Relaxed crystal structures

Ti2NiPd (Pmmn), relaxed in r2SCAN:
{"group": "Pmmn", "origin": 2, "cell": {"a": 4.405, "b": 5.485, "c": 4.77}, "sites": [["Ni", "2a", 0.25, 0.25, 0.6855], ["Pd", "2b", 0.25, 0.75, 0.6799], ["Ti", "4e", 0.25, -0.0009, 0.2079]]}

Ti2CoNi (Fm-3m), no spin, relaxed in r2SCAN:
{"group": "Fm-3m", "cell": {"a": 5.938}, "sites": [["Ni", "4a", 0, 0, 0], ["Co", "4b", 0.5, 0.5, 0.5], ["Ti", "8c", 0.25, 0.25, 0.25]]}

Pt2NiGe (I4/mcm), relaxed in r2SCAN:
{"group": "I4/mcm", "cell": {"a": 5.479, "c": 7.431}, "sites": [["Ni", "4a", 0, 0, 0.25], ["Ge", "4b", 0, 0.5, 0.25], ["Pt", "8h", 0.222, 0.722, 0]]}

Pt2NiSi (Fmmm), relaxed in r2SCAN:
{"group": "Fmmm", "cell": {"a": 7.528, "b": 7.281, "c": 7.759}, "sites": [["Ni", "8g", 0.1824, 0, 0], ["Pt", "8h", 0, 0.3104, 0], ["Pt", "8f", 0.25, 0.25, 0.25], ["Si", "8i", 0, 0, 0.2396]]}

NiCuZn2 (I4/mmm), relaxed in r2SCAN:
{"group": "I4/mmm", "cell": {"a": 3.825, "c": 6.555}, "sites": [["Ni", "2a", 0, 0, 0], ["Cu", "2b", 0, 0, 0.5], ["Zn", "4d", 0, 0.5, 0.25]]}
